Relaxed point defects in ScSb3Te6 (R-3m)

Each is one defect in a periodic cell, named by the atoms that it adds and removes. Nearby atoms may have rearranged, and its site needn't be the most stable one. Unless it was free, the lattice is the bulk crystal's, which may come from another functional.

Hf in place of one Sb atom (HfSb17Sc6Te36, charge +1), relaxed in r2SCAN+rVV10:
60
Lattice="-4.2427 -2.4495 -10.3862 8.4854 4.899 -10.3862 12.7281 -7.3486 0" pbc="T T T"
Sc 8.494 -0.01 -19.03
Sb 14.871 -3.727 -18.687
Te 8.488 -2.321 -17.193
Te 6.488 1.136 -17.212
Te 2.016 1.157 -17.168
Te 12.714 -2.442 -17.023
Te 16.974 -4.892 -14.147
Te 12.723 -5.02 -13.987
Te 10.486 -1.161 -13.988
Te 1.986 -1.132 -13.995
Te 14.975 -1.143 -14.029
Te 8.473 2.296 -13.994
Te 8.364 -4.823 -13.946
Te 6.451 -1.298 -13.895
Sb 2.12 -3.639 -12.459
Sb 14.85 -3.646 -12.456
Sb 12.728 0.007 -12.476
Sb 8.487 -7.392 -12.422
Sb 10.654 -3.665 -12.417
Sb 4.212 0.018 -12.444
Sb 6.378 3.678 -12.437
Sc 12.714 -7.344 -12.166
Hf 6.341 -3.642 -12.235
Sc 8.454 -0.025 -12.18
Te 4.333 -2.506 -10.488
Te 10.609 -6.122 -10.39
Te 14.846 -6.114 -10.408
Te 6.359 -6.04 -10.441
Te 0.016 -2.463 -10.412
Te 8.42 -2.512 -10.45
Te 12.731 -2.44 -10.394
Te 16.98 -2.425 -10.41
Te 6.355 1.222 -10.406
Te 10.593 1.195 -10.411
Te 8.486 4.88 -10.391
Sc 8.497 -4.907 -8.629
Sc 16.976 -4.881 -8.647
Sb 12.725 -4.87 -8.359
Sb -2.137 -1.258 -8.381
Sb 14.86 -1.25 -8.387
Sb 8.508 2.424 -8.376
Sb 4.232 -4.91 -8.318
Sb 2.083 -1.2 -8.297
Sb 6.356 -1.231 -8.338
Sb 10.666 -1.223 -8.309
Te 8.517 -7.217 -6.811
Te 2.005 -3.746 -6.776
Te 6.489 -3.747 -6.807
Te 10.501 -3.747 -6.771
Te 14.982 -3.731 -6.819
Te 4.259 0.15 -6.824
Te -0.001 -0.007 -6.64
Te 8.462 -0.018 -6.642
Te 4.248 -2.425 -3.778
Te 10.496 -6.057 -3.596
Te 2.223 1.285 -3.607
Te 8.617 -2.485 -3.502
Sb 2.099 -1.244 -2.06
Sc 8.484 -4.866 -1.808
Te 6.366 -3.672 -0.025

Hf in place of one Sb atom (HfSb17Sc6Te36, charge +1), relaxed in HSE06:
60
Lattice="-4.2427 -2.4495 -10.3862 8.4854 4.899 -10.3862 12.7281 -7.3486 0" pbc="T T T"
Sc 8.495 -0.005 -19.058
Sb 14.876 -3.734 -18.713
Te 8.488 -2.33 -17.259
Te 6.481 1.146 -17.274
Te 2.023 1.168 -17.222
Te 12.717 -2.428 -17.099
Te 16.967 -4.89 -14.068
Te 14.96 -1.152 -13.971
Te 12.73 -5.009 -13.918
Te 8.359 -4.837 -13.89
Te 6.44 -1.295 -13.855
Te 10.505 -1.163 -13.934
Te 1.998 -1.144 -13.938
Te 8.48 2.313 -13.923
Sb 12.733 0.003 -12.45
Sb 8.487 -7.392 -12.399
Sb 10.643 -3.665 -12.398
Sb 2.135 -3.64 -12.428
Sb 14.845 -3.641 -12.425
Sb 4.218 0.003 -12.421
Sb 6.381 3.684 -12.415
Hf 6.336 -3.637 -12.197
Sc 8.456 -0.032 -12.157
Sc 12.713 -7.351 -12.143
Te 4.33 -2.503 -10.484
Te 10.613 -6.122 -10.386
Te 14.845 -6.117 -10.411
Te 6.357 -6.041 -10.437
Te 0.014 -2.461 -10.408
Te 8.421 -2.51 -10.441
Te 12.728 -2.44 -10.395
Te 16.976 -2.422 -10.409
Te 6.358 1.22 -10.405
Te 10.592 1.201 -10.411
Te 8.487 4.88 -10.393
Sc 8.495 -4.904 -8.651
Sc 16.975 -4.879 -8.673
Sb 12.726 -4.854 -8.387
Sb -2.15 -1.264 -8.408
Sb 14.857 -1.256 -8.416
Sb 6.35 -1.238 -8.359
Sb 8.509 2.435 -8.401
Sb 4.232 -4.904 -8.348
Sb 2.084 -1.206 -8.315
Sb 10.674 -1.229 -8.331
Te 8.513 -7.225 -6.865
Te 6.468 -3.747 -6.862
Te 14.974 -3.729 -6.88
Te 4.261 0.138 -6.875
Te 2.021 -3.751 -6.83
Te 10.511 -3.749 -6.826
Te 0.004 -0.006 -6.721
Te 8.461 -0.016 -6.72
Te 4.248 -2.43 -3.697
Te 2.209 1.276 -3.552
Te 10.506 -6.057 -3.543
Te 8.618 -2.477 -3.463
Sb 2.103 -1.235 -2.032
Sc 8.481 -4.862 -1.784
Te 6.365 -3.672 -0.02

Hf in place of one Sb atom (HfSb17Sc6Te36, atomic moments summing to 0.5 μB), relaxed in HSE06:
60
Lattice="-4.2427 -2.4495 -10.3862 8.4854 4.899 -10.3862 12.7281 -7.3486 0" pbc="T T T"
Sc 8.498 -0.009 -19.058
Sb 14.87 -3.724 -18.711
Te 8.474 -2.316 -17.25
Te 6.49 1.111 -17.266
Te 2.031 1.169 -17.23
Te 12.714 -2.439 -17.089
Te 16.984 -4.882 -14.088
Te 14.963 -1.163 -13.974
Te 2 -1.124 -13.953
Te 12.75 -5.027 -13.939
Te 8.374 -4.829 -13.903
Te 6.445 -1.315 -13.863
Te 10.495 -1.147 -13.949
Te 8.494 2.288 -13.938
Sb 2.159 -3.631 -12.458
Sb 12.735 0.005 -12.457
Sb 8.51 -7.394 -12.41
Sb 10.656 -3.671 -12.443
Sb 14.853 -3.643 -12.418
Sb 4.231 0.022 -12.443
Sb 6.4 3.686 -12.446
Sc 12.72 -7.349 -12.156
Hf 6.354 -3.646 -12.201
Sc 8.456 -0.038 -12.171
Te 4.342 -2.5 -10.499
Te 10.619 -6.127 -10.395
Te 6.368 -6.043 -10.446
Te 0.016 -2.463 -10.414
Te 8.42 -2.512 -10.447
Te 12.733 -2.448 -10.392
Te 16.98 -2.423 -10.413
Te 2.126 1.226 -10.416
Te 6.363 1.216 -10.415
Te 10.596 1.196 -10.416
Te 8.488 4.88 -10.389
Sc 8.496 -4.907 -8.655
Sc 16.98 -4.886 -8.679
Sb 4.238 -4.915 -8.35
Sb 12.737 -4.878 -8.398
Sb -2.163 -1.284 -8.389
Sb 14.836 -1.269 -8.407
Sb 8.509 2.425 -8.411
Sb 6.337 -1.256 -8.331
Sb 2.08 -1.203 -8.322
Sb 10.669 -1.229 -8.329
Te 8.496 -7.207 -6.864
Te 6.487 -3.771 -6.854
Te 14.987 -3.754 -6.883
Te 4.24 0.16 -6.869
Te 2.025 -3.74 -6.837
Te 10.528 -3.746 -6.833
Te 0.002 -0.021 -6.711
Te 8.463 -0.022 -6.709
Te 4.252 -2.429 -3.71
Te 10.507 -6.036 -3.553
Te 2.217 1.264 -3.566
Te 8.64 -2.495 -3.465
Sb 2.11 -1.249 -2.03
Sc 8.494 -4.861 -1.793
Te 6.37 -3.675 -0.026

One Te vacancy (Sb18Sc6Te35, charge +2), relaxed in r2SCAN+rVV10:
59
Lattice="-4.2427 -2.4495 -10.3864 8.4854 4.8991 -10.3864 12.7281 -7.3486 0" pbc="T T T"
Sc 8.479 0.025 -19.019
Sb 14.856 -3.692 -18.735
Te 8.465 -2.284 -17.193
Te 6.485 1.193 -17.18
Te 14.753 -6.174 -17.142
Te 12.722 -2.5 -16.983
Te 8.491 -4.885 -14.236
Te 6.463 -1.183 -13.958
Te 14.94 -1.17 -13.956
Te 10.46 -1.131 -14.014
Te 8.486 2.346 -13.95
Te 12.732 -5.005 -13.942
Te 2.033 -1.17 -13.943
Sb 8.519 -7.297 -12.516
Sb 2.107 -3.739 -12.491
Sb 6.388 -3.732 -12.491
Sb 10.541 -3.65 -12.492
Sb 12.691 0.05 -12.495
Sb 14.672 -3.579 -12.29
Sb 19.268 -3.564 -12.288
Sb 4.241 -0.196 -12.302
Sc -0.005 -0.002 -12.151
Sc 8.482 0.003 -12.146
Te 4.248 -2.441 -10.476
Te 12.725 -2.448 -10.47
Te 2.121 -6.108 -10.397
Te 6.37 -6.124 -10.401
Te 10.605 -6.12 -10.42
Te 0.003 -2.452 -10.421
Te 8.5 -2.457 -10.402
Te 10.608 1.227 -10.397
Te 16.97 -2.427 -10.333
Te 2.103 1.214 -10.336
Te 6.386 1.214 -10.335
Sc 8.505 -4.915 -8.634
Sc 4.271 2.461 -8.62
Sb 6.356 -1.242 -8.351
Sb 14.828 -1.228 -8.353
Sb 12.734 -4.888 -8.341
Sb -2.061 -1.193 -8.281
Sb 2.133 -1.231 -8.346
Sb 8.474 2.46 -8.342
Sb 4.246 -4.983 -8.235
Sb 10.536 -1.184 -8.24
Te 8.516 -7.227 -6.802
Te 6.5 -3.77 -6.8
Te 2.008 -3.743 -6.754
Te 10.489 -3.732 -6.756
Te 14.963 -3.728 -6.812
Te 4.251 0.118 -6.815
Te 0.027 0.014 -6.616
Te 8.442 0.018 -6.597
Te 4.258 -2.445 -3.848
Te 2.274 1.302 -3.663
Te 10.515 -6.068 -3.57
Te 8.495 -2.62 -3.627
Sb 2.18 -1.223 -2.122
Sc 8.484 -4.9 -1.758
Te -0.004 -0.006 -0.095

One Te vacancy (Sb18Sc6Te35), relaxed in r2SCAN+rVV10:
59
Lattice="-4.2427 -2.4495 -10.3864 8.4854 4.8991 -10.3864 12.7281 -7.3486 0" pbc="T T T"
Sc 8.473 0.016 -19.005
Sb 14.81 -3.686 -18.734
Te 8.465 -2.288 -17.199
Te 6.472 1.172 -17.188
Te 14.758 -6.175 -17.139
Te 12.729 -2.459 -17.027
Te 8.503 -4.845 -14.164
Te 14.993 -1.254 -13.97
Te 10.474 -1.151 -13.982
Te 6.413 -1.106 -13.963
Te 12.764 -5.035 -13.946
Te 2.014 -1.129 -13.944
Te 8.467 2.324 -13.943
Sb 8.496 -7.298 -12.498
Sb 14.967 -3.843 -12.481
Sb 6.345 -3.645 -12.457
Sb 12.749 -0.039 -12.468
Sb 2.148 -3.665 -12.421
Sb 10.639 -3.652 -12.411
Sb 4.155 0.13 -12.44
Sb 19.202 -3.592 -12.277
Sc 12.702 -7.361 -12.164
Sc 8.455 -0.005 -12.159
Te 6.356 -6.118 -10.408
Te 10.596 -6.123 -10.403
Te -0.007 -2.455 -10.405
Te 12.783 -2.483 -10.4
Te 16.946 -2.461 -10.353
Te 4.232 -2.384 -10.414
Te 8.475 -2.45 -10.375
Te 10.61 1.215 -10.41
Te 14.843 1.218 -10.377
Te 14.818 -6.133 -10.341
Te 6.346 1.219 -10.348
Sc 8.488 -4.916 -8.617
Sc 4.251 2.454 -8.571
Sb 4.244 -4.848 -8.366
Sb 10.665 -1.26 -8.399
Sb 12.718 -4.857 -8.326
Sb -2.088 -1.205 -8.291
Sb 2.139 -1.24 -8.329
Sb 6.378 -1.243 -8.342
Sb 14.835 -1.207 -8.347
Sb 8.471 2.414 -8.343
Te 8.485 -7.236 -6.812
Te 6.497 -3.771 -6.803
Te 2.003 -3.743 -6.761
Te 10.476 -3.73 -6.76
Te 14.957 -3.746 -6.785
Te 4.221 0.133 -6.787
Te -0.02 -0.01 -6.609
Te 8.476 0.004 -6.648
Te 4.293 -2.464 -3.779
Te 2.241 1.289 -3.658
Te 10.492 -6.069 -3.566
Te 8.487 -2.6 -3.59
Sb 2.159 -1.244 -2.106
Sc 8.466 -4.921 -1.772
Te -0.015 -0.01 -0.095

One Te vacancy (Sb18Sc6Te35, charge +1, atomic moments summing to 0.5 μB), relaxed in r2SCAN+rVV10:
59
Lattice="-4.2427 -2.4495 -10.3864 8.4854 4.8991 -10.3864 12.7281 -7.3486 0" pbc="T T T"
Te 10.603 -1.225 -20.764
Sc 8.482 -0.002 -19.007
Sb 15.032 -3.805 -18.697
Te 8.512 -2.326 -17.203
Te 12.81 -2.516 -17.099
Te 6.502 1.128 -17.101
Te 1.982 1.146 -17.049
Te 8.486 -4.977 -14.101
Te 17.061 -4.839 -14.1
Te 8.49 2.253 -14.053
Te 6.48 -1.207 -13.96
Te 14.929 -1.149 -13.963
Te 12.744 -5.016 -13.937
Te 2.028 -1.155 -13.942
Te 10.483 -1.205 -13.949
Sb 8.487 -7.366 -12.556
Sb 19.13 -3.647 -12.531
Sb 6.318 -3.692 -12.366
Sb 10.644 -3.681 -12.35
Sb 2.136 -3.631 -12.351
Sb 14.839 -3.639 -12.37
Sb 4.27 -0.022 -12.38
Sb 12.692 -0.033 -12.377
Sc -0.015 -0.01 -12.16
Sc 8.482 -0.011 -12.151
Te 6.385 -6.173 -10.383
Te 10.576 -6.176 -10.385
Te 8.482 -2.453 -10.378
Te 12.728 -2.458 -10.401
Te 17.029 -2.452 -10.388
Te -0.063 -2.449 -10.385
Te 4.238 -2.443 -10.401
Te 2.12 1.224 -10.379
Te 6.391 1.277 -10.389
Te 10.577 1.267 -10.385
Sc 8.481 -4.904 -8.622
Sc 4.252 2.453 -8.615
Sb 4.275 -4.917 -8.352
Sb 12.693 -4.909 -8.354
Sb 2.096 -1.253 -8.36
Sb 6.359 -1.194 -8.385
Sb 10.61 -1.187 -8.365
Sb 14.87 -1.249 -8.381
Sb -2.285 -1.322 -8.279
Sb 8.471 2.671 -8.312
Te 2.019 -3.757 -6.797
Te 14.957 -3.75 -6.826
Te 6.487 -3.704 -6.815
Te 10.476 -3.709 -6.804
Te 4.225 0.127 -6.829
Te 8.471 -7.183 -6.718
Te -0.095 -0.061 -6.693
Te 8.48 0.104 -6.716
Te 10.436 -6.022 -3.676
Te 4.178 -2.403 -3.714
Te 2.271 1.307 -3.73
Te 8.445 -2.565 -3.559
Sb 2.108 -1.208 -2.172
Sc 8.474 -4.896 -1.766

One Te vacancy (Sb18Sc6Te35, charge +2), relaxed in HSE06:
59
Lattice="-4.2427 -2.4495 -10.3864 8.4854 4.8991 -10.3864 12.7281 -7.3486 0" pbc="T T T"
Sc 8.484 0.02 -19.044
Sb 14.849 -3.687 -18.762
Te 14.754 -6.173 -17.219
Te 8.467 -2.303 -17.244
Te 6.487 1.197 -17.242
Te 12.718 -2.479 -17.049
Te 8.49 -4.888 -14.177
Te 10.477 -1.144 -13.961
Te 12.718 -4.988 -13.892
Te 2.042 -1.195 -13.896
Te 6.459 -1.208 -13.905
Te 14.918 -1.155 -13.902
Te 8.509 2.356 -13.901
Sb 8.521 -7.292 -12.484
Sb 2.104 -3.742 -12.461
Sb 6.388 -3.736 -12.461
Sb 10.541 -3.655 -12.46
Sb 12.691 0.052 -12.463
Sb 14.631 -3.553 -12.264
Sb 19.31 -3.545 -12.267
Sb 4.242 -0.247 -12.273
Sc -0.004 -0.004 -12.13
Sc 8.487 -0.001 -12.121
Te 12.733 -2.453 -10.47
Te 4.247 -2.434 -10.475
Te 2.122 -6.109 -10.4
Te 6.372 -6.126 -10.399
Te 10.605 -6.12 -10.416
Te 0.004 -2.452 -10.414
Te 8.499 -2.457 -10.404
Te 10.61 1.231 -10.399
Te 16.973 -2.428 -10.335
Te 2.101 1.212 -10.338
Te 6.387 1.215 -10.335
Sc 8.502 -4.909 -8.66
Sc 4.26 2.457 -8.644
Sb 12.734 -4.895 -8.373
Sb 2.128 -1.226 -8.374
Sb 6.355 -1.236 -8.379
Sb 14.834 -1.226 -8.387
Sb 8.476 2.454 -8.368
Sb 4.244 -4.979 -8.258
Sb -2.06 -1.188 -8.288
Sb 10.536 -1.184 -8.263
Te 8.515 -7.227 -6.863
Te 14.944 -3.718 -6.863
Te 4.249 0.104 -6.861
Te 6.484 -3.763 -6.849
Te 2.021 -3.742 -6.808
Te 10.498 -3.724 -6.812
Te 0.021 0.011 -6.669
Te 8.454 0.005 -6.658
Te 4.255 -2.451 -3.789
Te 8.49 -2.608 -3.574
Te 2.258 1.301 -3.608
Te 10.536 -6.058 -3.517
Sb 2.187 -1.221 -2.092
Sc 8.485 -4.898 -1.731
Te -0.01 -0.007 -0.092

One Te vacancy (Sb18Sc6Te35), relaxed in HSE06:
59
Lattice="-4.2427 -2.4495 -10.3864 8.4854 4.8991 -10.3864 12.7281 -7.3486 0" pbc="T T T"
Sc 8.479 0.013 -19.038
Sb 14.795 -3.689 -18.746
Te 8.483 -2.299 -17.256
Te 6.475 1.166 -17.25
Te 14.74 -6.183 -17.2
Te 12.731 -2.454 -17.096
Te 8.504 -4.85 -14.1
Te 12.752 -5.026 -13.885
Te 14.97 -1.261 -13.904
Te 10.489 -1.163 -13.925
Te 2.017 -1.144 -13.889
Te 6.393 -1.117 -13.894
Te 8.496 2.342 -13.895
Sb 8.501 -7.29 -12.472
Sb 14.935 -3.857 -12.446
Sb 2.149 -3.666 -12.383
Sb 6.345 -3.651 -12.434
Sb 10.638 -3.655 -12.376
Sb 12.748 -0.037 -12.442
Sb 4.124 0.096 -12.391
Sb 19.27 -3.559 -12.238
Sc 12.699 -7.363 -12.136
Sc 8.458 -0.001 -12.137
Te 6.354 -6.121 -10.407
Te 10.593 -6.13 -10.398
Te 14.812 -6.132 -10.351
Te -0.013 -2.455 -10.4
Te 12.772 -2.478 -10.389
Te 16.95 -2.461 -10.36
Te 4.235 -2.396 -10.41
Te 8.47 -2.44 -10.372
Te 6.349 1.218 -10.351
Te 10.607 1.218 -10.405
Te 14.85 1.214 -10.376
Sc 8.484 -4.912 -8.651
Sc 16.974 -4.894 -8.611
Sb 12.714 -4.853 -8.36
Sb 4.252 -4.825 -8.412
Sb 10.697 -1.268 -8.446
Sb 2.142 -1.238 -8.364
Sb 6.387 -1.229 -8.362
Sb 14.848 -1.203 -8.376
Sb 8.46 2.399 -8.351
Sb 10.639 -8.551 -8.286
Te 8.477 -7.227 -6.868
Te 6.49 -3.756 -6.86
Te 2.015 -3.726 -6.834
Te 10.487 -3.734 -6.832
Te 14.94 -3.749 -6.848
Te 4.207 0.129 -6.849
Te -0.031 -0.017 -6.67
Te 8.474 0.004 -6.709
Te 4.29 -2.468 -3.716
Te 2.23 1.286 -3.602
Te 10.519 -6.057 -3.514
Te 8.48 -2.587 -3.535
Sb 2.173 -1.244 -2.08
Sc 8.467 -4.924 -1.752
Te -0.016 -0.011 -0.105

Sn in place of one Sb atom (Sb35Sc12SnTe72, charge -1), relaxed in r2SCAN+rVV10:
120
Lattice="-4.2428 -12.2478 10.3865 -12.7283 2.4496 10.3865 -12.7283 -2.4496 -10.3865" pbc="T T T"
Te -14.967 -3.742 -6.801
Te -12.671 -2.478 -3.799
Te -14.969 -6.051 -3.6
Te -10.48 -6.065 -3.59
Te -17.019 -2.628 -3.621
Te -8.477 -2.589 -3.589
Sb -14.84 -8.561 -2.051
Sb -12.726 -4.885 -2.065
Sb -19.063 -1.25 -2.091
Sn -14.849 -1.227 -2.051
Sb -10.625 -1.241 -2.093
Sb -6.375 -1.223 -2.033
Sc -16.986 -4.89 -1.798
Sc -8.501 -4.906 -1.77
Te -14.849 -11.023 -0.006
Te -16.971 -7.352 -0.009
Te -12.732 -7.35 0.002
Te -8.485 -7.349 0
Te -19.09 -3.674 -0.017
Te -14.854 -3.688 0.005
Te -10.611 -3.673 -0.01
Te -6.363 -3.675 -0.005
Te -16.983 0.007 0.032
Te -4.242 -0.002 -0.003
Sc -16.96 -9.785 1.773
Sc -21.197 -2.437 1.751
Sc -12.727 -2.439 1.75
Sc -4.234 -2.437 1.763
Sb -19.081 -13.467 2.035
Sb -21.207 -9.793 2.032
Sb -12.733 -9.791 2.03
Sb -23.32 -6.127 2.024
Sb -19.087 -6.128 2.04
Sb -14.846 -6.12 2.01
Sb -10.622 -6.126 2.046
Sb -6.359 -6.128 2.029
Sb -25.453 -2.43 2.027
Sb -16.965 -2.438 2.018
Sb -8.484 -2.435 2.02
Sb -14.831 -13.466 2.052
Te -16.978 -12.11 3.58
Te -23.448 -8.635 3.58
Te -18.977 -8.633 3.578
Te -14.979 -8.645 3.582
Te -10.491 -8.641 3.582
Te -21.209 -4.76 3.566
Te -12.739 -4.762 3.572
Te -4.246 -4.76 3.576
Te -23.203 -1.302 3.565
Te -19.213 -1.292 3.571
Te -14.731 -1.293 3.575
Te -10.729 -1.294 3.57
Te -6.253 -1.301 3.576
Te -21.212 -12.248 3.758
Te -12.746 -12.25 3.759
Te -25.452 -4.898 3.75
Te -16.98 -4.909 3.751
Te -8.493 -4.9 3.754
Te -21.213 -7.338 6.627
Te -12.73 -7.349 6.625
Te -4.236 -7.346 6.625
Te -16.969 0.002 6.626
Te -8.489 -0.002 6.622
Te -23.437 -10.953 6.792
Te -14.98 -10.954 6.793
Te -10.494 -10.957 6.8
Te -6.485 -10.954 6.799
Te -18.959 -10.883 6.778
Te -25.448 -7.482 6.804
Te -16.959 -7.464 6.799
Te -8.49 -7.488 6.803
Te -19.218 -3.603 6.798
Te -14.732 -3.603 6.798
Te -10.732 -3.608 6.8
Te -6.255 -3.625 6.793
Te -12.725 -0.13 6.801
Sb -21.183 -9.818 8.326
Sb -19.088 -6.118 8.328
Sb -14.859 -6.115 8.348
Sb -10.608 -6.125 8.336
Sb -6.375 -6.124 8.345
Sb -8.49 -2.468 8.349
Sb -14.844 1.232 8.339
Sb -12.744 -9.817 8.353
Sb -4.241 -9.81 8.354
Sb -23.342 -6.12 8.359
Sb -16.978 -2.458 8.35
Sb -10.608 1.229 8.351
Sc -25.453 -9.808 8.616
Sc -16.997 -9.8 8.604
Sc -8.495 -9.811 8.619
Sc -12.737 -2.451 8.615
Te -25.456 -12.241 10.381
Te -16.962 -12.234 10.398
Te -12.726 -12.245 10.389
Te -23.34 -8.572 10.391
Te -19.091 -8.567 10.389
Te -14.847 -8.568 10.39
Te -10.608 -8.578 10.381
Te -6.363 -8.581 10.387
Te -16.969 -4.895 10.387
Te -12.725 -4.894 10.388
Te -8.486 -4.904 10.377
Te -14.854 -1.226 10.381
Te -10.606 -1.223 10.376
Sc -21.212 -7.347 12.154
Sc -12.714 -7.348 12.154
Sb -23.31 -11.032 12.387
Sb -19.102 -11.028 12.423
Sb -14.855 -11.029 12.398
Sb -10.625 -11.025 12.436
Sb -16.967 -7.344 12.417
Sb -14.851 -3.679 12.435
Te -21.222 -9.665 13.965
Te -12.719 -9.656 13.969
Te -19.214 -6.191 13.968
Te -14.724 -6.196 13.968
Te -16.969 -9.795 14.143
Te -14.724 -8.503 17.186
Te -16.973 -9.797 20.765

Sn in place of one Sb atom (Sb35Sc12SnTe72, atomic moments summing to 0.6 μB), relaxed in r2SCAN+rVV10:
120
Lattice="-4.2428 -12.2478 10.3865 -12.7283 2.4496 10.3865 -12.7283 -2.4496 -10.3865" pbc="T T T"
Te -14.972 -3.741 -6.805
Te -12.735 -2.444 -3.734
Te -14.968 -6.041 -3.59
Te -10.485 -6.048 -3.584
Te -16.985 -2.597 -3.597
Te -8.484 -2.581 -3.586
Sb -14.846 -8.566 -2.068
Sb -19.091 -1.234 -2.086
Sn -14.882 -1.189 -2.05
Sb -10.605 -1.219 -2.059
Sb -12.73 -4.905 -2.031
Sb -6.37 -1.214 -2.037
Sc -16.974 -4.894 -1.77
Sc -8.492 -4.896 -1.761
Te -14.846 -11.02 -0.018
Te -16.969 -7.351 -0.014
Te -12.731 -7.343 -0.009
Te -8.484 -7.347 -0.001
Te -19.094 -3.669 -0.012
Te -14.85 -3.656 -0.002
Te -10.607 -3.671 0.002
Te -6.362 -3.672 -0.002
Te -16.961 -0.005 -0.005
Sc -16.967 -9.803 1.751
Sc -21.213 -2.444 1.751
Sc -12.717 -2.436 1.77
Sc -4.234 -2.444 1.759
Sb -19.082 -13.481 2.022
Sb -14.849 -13.48 2.027
Sb -21.217 -9.782 2.018
Sb -12.727 -9.788 2.024
Sb -23.324 -6.129 2.021
Sb -19.094 -6.126 2.032
Sb -14.844 -6.125 2.025
Sb -6.354 -6.133 2.03
Sb -25.463 -2.432 2.022
Sb -16.973 -2.44 2.027
Sb -8.484 -2.435 2.031
Sb -10.612 -6.126 2.052
Te -16.97 -12.122 3.568
Te -14.977 -8.652 3.572
Te -10.487 -8.65 3.577
Te -23.455 -8.639 3.575
Te -18.974 -8.643 3.565
Te -21.214 -4.764 3.566
Te -12.735 -4.765 3.581
Te -4.243 -4.759 3.577
Te -23.219 -1.294 3.567
Te -19.225 -1.297 3.579
Te -14.734 -1.295 3.582
Te -10.725 -1.291 3.591
Te -6.238 -1.295 3.579
Te -21.212 -12.244 3.744
Te -12.73 -12.249 3.741
Te -25.453 -4.896 3.747
Te -16.98 -4.904 3.75
Te -8.487 -4.897 3.755
Te -21.212 -7.338 6.62
Te -12.725 -7.346 6.624
Te -4.238 -7.348 6.616
Te -16.97 0.004 6.623
Te -8.483 0.001 6.614
Te -14.965 -10.951 6.796
Te -10.485 -10.952 6.795
Te -6.481 -10.951 6.795
Te -23.448 -10.95 6.784
Te -18.963 -10.918 6.781
Te -25.445 -7.474 6.791
Te -16.961 -7.469 6.801
Te -8.484 -7.483 6.796
Te -19.219 -3.599 6.803
Te -14.722 -3.599 6.798
Te -10.724 -3.602 6.796
Te -6.236 -3.602 6.794
Te -12.72 -0.127 6.798
Sb -21.201 -9.804 8.321
Sb -4.237 -9.809 8.342
Sb -19.086 -6.118 8.334
Sb -10.604 -6.12 8.327
Sb -6.369 -6.115 8.339
Sb -16.97 -2.459 8.348
Sb -8.481 -2.465 8.346
Sb -14.847 1.231 8.327
Sb -10.609 1.241 8.343
Sb -12.727 -9.808 8.35
Sb -23.344 -6.111 8.355
Sb -14.851 -6.111 8.351
Sc -25.455 -9.795 8.604
Sc -16.975 -9.791 8.606
Sc -8.489 -9.8 8.611
Sc -12.726 -2.444 8.614
Te -25.449 -12.242 10.372
Te -16.979 -12.243 10.382
Te -12.73 -12.245 10.385
Te -8.485 -12.248 10.377
Te -23.328 -8.58 10.375
Te -19.088 -8.574 10.381
Te -14.848 -8.569 10.383
Te -10.607 -8.575 10.379
Te -6.364 -8.575 10.374
Te -16.969 -4.896 10.384
Te -12.725 -4.896 10.382
Te -8.483 -4.897 10.372
Te -14.85 -1.225 10.378
Te -10.605 -1.22 10.373
Sc -21.207 -7.353 12.142
Sc -12.722 -7.347 12.148
Sb -23.324 -11.036 12.41
Sb -19.096 -11.026 12.434
Sb -14.844 -11.033 12.412
Sb -10.61 -11.025 12.433
Sb -16.97 -7.338 12.416
Sb -14.849 -3.677 12.436
Te -21.223 -9.666 13.964
Te -12.724 -9.659 13.964
Te -19.218 -6.199 13.967
Te -14.726 -6.196 13.967
Te -16.971 -9.798 14.141
Te -14.724 -8.497 17.173
Te -16.97 -9.796 20.76

Sn in place of one Sb atom (Sb17Sc6SnTe36, atomic moments summing to 0.6 μB), relaxed in HSE06:
60
Lattice="-4.2428 -2.4496 -10.3865 8.4855 4.8991 -10.3865 12.7283 -7.3487 0" pbc="T T T"
Sc 8.493 0.003 -19.036
Sb 14.855 -3.686 -18.773
Te 8.481 -2.324 -17.261
Te 2.012 1.16 -17.212
Te 6.475 1.162 -17.244
Te 12.71 -2.459 -17.12
Te 8.499 -4.903 -14.065
Te 16.971 -4.881 -14.085
Te 14.942 -1.183 -13.966
Te 6.474 -1.12 -13.964
Te 12.713 -5.028 -13.925
Te 2.014 -1.161 -13.941
Te 10.498 -1.169 -13.924
Te 8.492 2.325 -13.918
Sb 4.252 0.016 -12.451
Sb 8.489 -7.367 -12.429
Sb 2.14 -3.671 -12.437
Sn 6.344 -3.65 -12.425
Sb 10.617 -3.673 -12.405
Sb 14.829 -3.668 -12.413
Sb 19.112 -3.654 -12.394
Sb 12.724 -0.022 -12.409
Sc -0.006 -0.011 -12.141
Sc 8.475 0.002 -12.143
Te 6.353 -6.131 -10.4
Te 10.609 -6.131 -10.395
Te 0.012 -2.453 -10.396
Te 8.47 -2.453 -10.392
Te 12.71 -2.454 -10.395
Te 16.964 -2.455 -10.398
Te 4.248 -2.444 -10.39
Te 2.118 1.217 -10.393
Te 6.362 1.229 -10.395
Te 10.607 1.222 -10.392
Sc 8.486 -4.904 -8.657
Sc 16.972 -4.892 -8.643
Sb 4.242 -4.886 -8.392
Sb 12.729 -4.906 -8.358
Sb -2.132 -1.248 -8.393
Sb 2.134 -1.248 -8.382
Sb 6.338 -1.235 -8.396
Sb 10.6 -1.246 -8.375
Sb 14.818 -1.242 -8.4
Sb 8.481 2.456 -8.358
Te 8.488 -7.23 -6.882
Te 6.462 -3.739 -6.878
Te 14.953 -3.729 -6.862
Te 4.234 0.127 -6.872
Te 2.019 -3.738 -6.835
Te 10.492 -3.744 -6.83
Te -0.01 -0.014 -6.711
Te 8.473 -0.003 -6.711
Te 4.254 -2.454 -3.701
Te 8.469 -2.591 -3.556
Te 2.229 1.28 -3.575
Te 10.497 -6.065 -3.548
Sb 2.123 -1.219 -2.029
Sc 8.465 -4.91 -1.774
Te 6.362 -3.679 -0.018
Te 0 -0.002 -0.016
